Relaxed structures from a DFT study of these cases:
- the reaction N-H* + Mo(PhEt)2 → N-Mo(PhEt)(PhEt·H)* (Mo(PhEt)2 = bis(ethylbenzene)molybdenum) on amorphous Si3N4 with 4.3 NH2 and 4.3 NH per nm²
- the reaction Mo(PhEt)2 → Mo(PhEt)* + PhEt (Mo(PhEt)2 = bis(ethylbenzene)molybdenum) on amorphous Si3N4 with 4.3 NH2 and 4.3 NH per nm²
- bis(ethylbenzene)molybdenum adsorbed on amorphous Si3N4 with 4.3 NH2 and 4.3 NH per nm²

They can include metastable forms and reference structures, such as a clean host or a free molecule. Learned potentials proposed many of the starting structures, and made any amorphous part.

A slab (H28N46Si31), relaxed in r2SCAN+rVV10 with the first 39 atoms held:
105
Lattice="10.7284 0 0 0.5929 10.8538 0 0 0 32.5" pbc="T T F"
H 2.188 4.547 6
H 5.754 2.33 6.18
H 10.494 4.26 6.169
H 3.997 7.335 6.398
H 6.981 8.052 6.418
H 3.483 2.948 6.589
H 6.258 10.457 6.727
H 5.228 4.858 6.786
Si 1.007 4.578 6.898
H 1.956 8.568 7.009
H 10.335 1.802 7.178
N 3.734 6.919 7.282
Si 5.192 1.868 7.478
N 3.711 2.662 7.536
N 8.811 6.255 7.483
H 2.967 10.382 7.474
N 5.474 0.144 7.553
H 8.732 0.884 7.606
H 11.187 8.916 7.608
N 0.959 6.191 7.706
Si 7.428 7.49 7.714
N 8.138 0.096 7.828
Si 4.791 5.75 7.882
Si 2.231 7.385 7.867
N 10.335 8.554 8.019
N 1.193 3.546 8.276
Si 10.277 6.88 8.401
N 3.258 10.443 8.433
Si 10.619 2.415 8.501
N 6.178 6.616 8.522
Si 6.696 0.455 8.708
N 6.376 2.136 8.84
Si 2.89 3.427 8.774
Si 9.291 9.658 8.783
Si 8.696 4.95 8.914
N 7.897 8.588 8.904
N 9.094 3.269 8.985
N 3.942 4.813 9.137
N 2.371 7.853 9.543
Si 2.261 0.795 9.616
N 0.538 1.137 9.562
Si 3.485 9.261 9.629
Si 7.496 3.029 9.838
N 9.804 5.958 9.787
N 7.274 4.74 9.891
N 3.077 2.261 9.996
N 4.979 8.625 9.999
Si 6.638 8.916 10.039
Si 6.424 6.199 10.215
N 7.1 10.53 10.344
N 9.643 10.519 10.316
Si 3.916 5.1 10.822
N 3.425 10.559 10.807
Si 10.523 0.268 10.898
Si 1.961 7.07 11.1
N 7.038 7.588 11.097
N 5.012 6.284 11.249
N 2.29 5.348 11.265
N 7.787 2.46 11.458
Si 10.04 5.742 11.451
Si 8.422 10.339 11.51
Si 3.652 2.448 11.62
N 4.63 3.794 11.596
Si 4.698 7.945 11.615
N 0.963 9.682 11.611
N 10.531 4.112 11.836
N 11.107 7.057 11.758
N 3.032 7.994 12.142
N 4.74 1.269 12.238
N 10.478 1.354 12.27
Si 9.433 2.774 12.276
Si 4.376 10.706 12.262
Si 1.471 4.263 12.397
Si 10.634 8.577 12.422
N 8.956 8.864 12.376
Si 6.446 1.775 12.542
H 5.077 4.031 12.474
N 8.728 6.023 12.513
Si 7.918 7.507 12.541
N 2.222 2.693 12.578
N 5.261 9.277 12.586
Si 2.143 9.368 12.839
N 7.383 0.391 12.898
Si 1.268 1.398 13.224
H 8.587 5.323 13.233
N 2.943 10.832 13.316
H 5.765 9.12 13.452
H 7.846 10.672 13.72
N 6.191 2.846 13.849
N 8.999 3.199 13.908
N 0.856 8.816 13.876
N 1.629 4.983 13.952
N 7.031 7.634 14.032
H 1.346 5.947 14.054
H 6.89 3.486 14.188
H 6.376 6.888 14.239
H 8.545 2.444 14.412
H 5.334 2.821 14.376
H 9.845 3.42 14.425
H 0.959 8.153 14.63
H 1.354 4.427 14.75
N 0.784 1.834 14.83
H 7.619 7.776 14.844
H 10.74 1.277 15.178
H 1.545 1.743 15.493

A slab (C16H48MoN46Si31), relaxed in r2SCAN+rVV10 with the first 39 atoms held:
142
Lattice="10.7284 0 0 0.5929 10.8538 0 0 0 32.5" pbc="T T F"
H 2.188 4.547 6
H 5.754 2.33 6.18
H 10.494 4.26 6.169
H 3.997 7.335 6.398
H 6.981 8.052 6.418
H 3.483 2.948 6.589
H 6.258 10.457 6.727
H 5.228 4.858 6.786
Si 1.007 4.578 6.898
H 1.956 8.568 7.009
H 10.335 1.802 7.178
N 3.734 6.919 7.282
Si 5.192 1.868 7.478
N 3.711 2.662 7.536
N 8.811 6.255 7.483
H 2.967 10.382 7.474
N 5.474 0.144 7.553
H 8.732 0.884 7.606
H 11.187 8.916 7.608
N 0.959 6.191 7.706
Si 7.428 7.49 7.714
N 8.138 0.096 7.828
Si 4.791 5.75 7.882
Si 2.231 7.385 7.867
N 10.335 8.554 8.019
N 1.193 3.546 8.276
Si 10.277 6.88 8.401
N 3.258 10.443 8.433
Si 10.619 2.415 8.501
N 6.178 6.616 8.522
Si 6.696 0.455 8.708
N 6.376 2.136 8.84
Si 2.89 3.427 8.774
Si 9.291 9.658 8.783
Si 8.696 4.95 8.914
N 7.897 8.588 8.904
N 9.094 3.269 8.985
N 3.942 4.813 9.137
N 2.371 7.853 9.543
N 0.539 1.134 9.546
Si 2.26 0.799 9.613
Si 3.476 9.261 9.639
Si 7.497 3.029 9.841
N 9.786 5.975 9.777
N 7.28 4.748 9.907
N 3.063 2.27 10.01
N 4.982 8.643 9.986
Si 6.63 8.934 10.01
Si 6.41 6.202 10.217
N 7.107 10.535 10.345
N 9.657 10.52 10.301
Si 3.922 5.073 10.831
N 3.409 10.567 10.812
Si 10.539 0.264 10.886
Si 2.014 7.06 11.119
N 5.004 6.271 11.23
N 6.943 7.643 11.151
N 2.328 5.338 11.367
Si 10.057 5.742 11.423
N 7.792 2.442 11.451
Si 8.445 10.294 11.487
Si 3.634 2.457 11.641
N 4.661 3.768 11.591
Si 4.8 7.951 11.62
N 0.967 9.679 11.602
N 0.409 7.043 11.716
N 10.518 4.104 11.752
N 3.097 8.022 12.129
Si 9.456 2.759 12.235
N 4.72 1.26 12.253
N 10.501 1.35 12.253
N 8.984 8.818 12.314
Si 4.336 10.707 12.284
Si 10.662 8.545 12.394
Si 6.446 1.738 12.526
H 5.153 3.989 12.452
Si 1.397 4.28 12.5
N 8.776 6.041 12.533
N 2.221 2.733 12.632
Si 7.915 7.496 12.567
N 5.231 9.285 12.7
Si 2.146 9.354 12.821
H 6.194 9.579 12.847
N 7.273 0.268 12.862
H 8.421 5.239 13.039
Si 1.269 1.402 13.27
N 2.913 10.823 13.33
H 3.654 5.322 13.544
N 6.288 2.837 13.82
H 8.206 10.852 13.772
N 9.107 3.165 13.889
H 0.307 5.581 13.916
N 0.901 8.719 13.85
N 7.054 7.471 14.044
N 1.042 4.896 14.069
H 7.118 3.31 14.158
H 9.938 3.649 14.236
H 6.196 7.974 14.202
H 1.113 7.898 14.408
H 8.981 2.353 14.485
H 5.573 2.705 14.517
C 3.718 5.345 14.621
H 7.139 6.666 14.645
H 3.834 7.505 14.647
H 3.401 3.21 14.813
N 0.84 1.676 14.915
H 0.901 2.644 15.217
C 3.742 6.602 15.237
C 3.575 4.135 15.347
H 9.243 5.039 15.33
H 10.169 7.313 15.331
H 1.361 1.086 15.548
Mo 1.867 5.475 16.048
C 10.476 6.602 16.092
C 9.627 5.378 16.289
H 1.081 9.007 16.37
H 6.002 8.263 16.5
H 10.357 3.297 16.747
C 3.755 6.649 16.665
C 3.556 4.173 16.762
H 3.563 8.765 16.816
C 10.544 4.355 16.892
H 8.741 5.576 16.921
H 9.426 9.141 17.032
C 0.53 7.092 17.143
H 3.508 3.262 17.344
C 0.769 8.565 17.32
C 3.749 5.431 17.389
C 4.029 7.945 17.367
C 5.537 8.191 17.484
C 10.211 9.258 17.781
C 0.672 4.75 17.91
H 10.383 10.326 17.927
H 6.024 7.375 18.024
H 5.737 9.121 18.019
C 0.995 6.126 18.082
H 1.56 8.734 18.05
H 3.587 7.927 18.367
H 1.166 4.018 18.539
H 3.728 5.48 18.473
H 9.849 8.836 18.721
H 1.626 6.44 18.904

A slab (C16H48MoN46Si31), relaxed in r2SCAN+rVV10 with the first 39 atoms held:
142
Lattice="10.7284 0 0 0.5929 10.8538 0 0 0 32.5" pbc="T T F"
H 2.188 4.547 6
H 5.754 2.33 6.18
H 10.494 4.26 6.169
H 3.997 7.335 6.398
H 6.981 8.052 6.418
H 3.483 2.948 6.589
H 6.258 10.457 6.727
H 5.228 4.858 6.786
Si 1.007 4.578 6.898
H 1.956 8.568 7.009
H 10.335 1.802 7.178
N 3.734 6.919 7.282
Si 5.192 1.868 7.478
N 3.711 2.662 7.536
N 8.811 6.255 7.483
H 2.967 10.382 7.474
N 5.474 0.144 7.553
H 8.732 0.884 7.606
H 11.187 8.916 7.608
N 0.959 6.191 7.706
Si 7.428 7.49 7.714
N 8.138 0.096 7.828
Si 4.791 5.75 7.882
Si 2.231 7.385 7.867
N 10.335 8.554 8.019
N 1.193 3.546 8.276
Si 10.277 6.88 8.401
N 3.258 10.443 8.433
Si 10.619 2.415 8.501
N 6.178 6.616 8.522
Si 6.696 0.455 8.708
N 6.376 2.136 8.84
Si 2.89 3.427 8.774
Si 9.291 9.658 8.783
Si 8.696 4.95 8.914
N 7.897 8.588 8.904
N 9.094 3.269 8.985
N 3.942 4.813 9.137
N 2.371 7.853 9.543
Si 2.251 0.797 9.613
N 0.529 1.136 9.567
Si 3.477 9.262 9.639
Si 7.492 3.033 9.845
N 9.793 5.974 9.78
N 7.278 4.751 9.9
N 3.06 2.27 10.008
N 4.983 8.647 9.978
Si 6.63 8.939 10.012
Si 6.416 6.209 10.218
N 7.114 10.536 10.344
N 9.657 10.496 10.317
Si 3.932 5.08 10.824
N 3.392 10.564 10.812
Si 10.528 0.256 10.912
Si 2.011 7.074 11.11
N 5.002 6.28 11.217
N 6.943 7.652 11.155
N 2.327 5.346 11.324
Si 10.042 5.75 11.431
N 7.776 2.457 11.465
Si 8.441 10.279 11.507
Si 3.646 2.455 11.631
N 4.66 3.779 11.6
Si 4.801 7.954 11.618
N 0.419 7.032 11.74
N 0.945 9.678 11.671
N 10.516 4.103 11.764
N 3.091 8.037 12.104
N 4.72 1.255 12.23
N 10.476 1.361 12.278
Si 9.423 2.779 12.262
Si 4.335 10.71 12.272
Si 1.42 4.272 12.384
Si 10.652 8.51 12.441
N 8.978 8.806 12.364
Si 6.434 1.741 12.535
H 5.073 4.038 12.49
N 8.746 6.026 12.503
N 2.229 2.736 12.619
Si 7.885 7.478 12.592
N 5.226 9.295 12.674
Si 2.17 9.35 12.844
N 7.279 0.283 12.864
H 6.179 9.555 12.903
H 8.5 5.255 13.118
Si 1.259 1.418 13.249
N 2.912 10.845 13.326
H 3.823 6.261 13.802
H 8.106 10.81 13.79
N 6.221 2.764 13.883
N 9.005 3.242 13.879
N 0.975 8.586 13.911
N 1.188 4.993 13.993
N 6.937 7.366 13.993
H 6.801 3.554 14.117
H 10.928 5.209 14.116
H 6.09 7.868 14.209
H 8.423 2.595 14.397
H 5.376 2.714 14.427
H 9.84 3.392 14.438
H 0.572 9.214 14.617
H 1.404 4.285 14.693
H 7.323 6.932 14.818
H 3.793 8.613 14.81
N 0.789 1.844 14.851
C 3.643 6.42 14.861
H 8.938 0.461 15.183
H 10.677 1.409 15.207
H 9.363 6.253 15.261
Mo 1.59 6.935 15.348
H 3.768 4.308 15.394
H 1.523 1.707 15.536
C 3.686 7.752 15.469
H 5.739 9.912 15.497
C 3.851 5.326 15.773
C 10.05 6.918 15.783
H 8.578 8.595 15.817
C 9.598 8.296 16.039
C 8.606 0.431 16.227
H 8.226 10.796 16.238
H 8.46 1.455 16.579
C 10.489 9.127 16.625
C 5.836 9.877 16.587
C 10.894 6.294 16.795
C 4.243 7.926 16.785
H 6.696 9.251 16.832
H 5.444 0.038 16.94
C 1.081 8.528 16.901
H 3.731 9.98 16.977
H 10.567 0.227 17.104
H 10.79 5.256 17.096
C 4.19 5.529 17.085
C 10.211 10.531 17.082
C 4.567 9.32 17.234
H 1.841 9.201 17.285
C 1.12 7.172 17.401
C 4.452 6.839 17.588
H 4.321 4.676 17.742
H 9.87 10.524 18.125
H 1.811 6.851 18.173
H 4.676 9.339 18.322
H 4.825 6.965 18.598
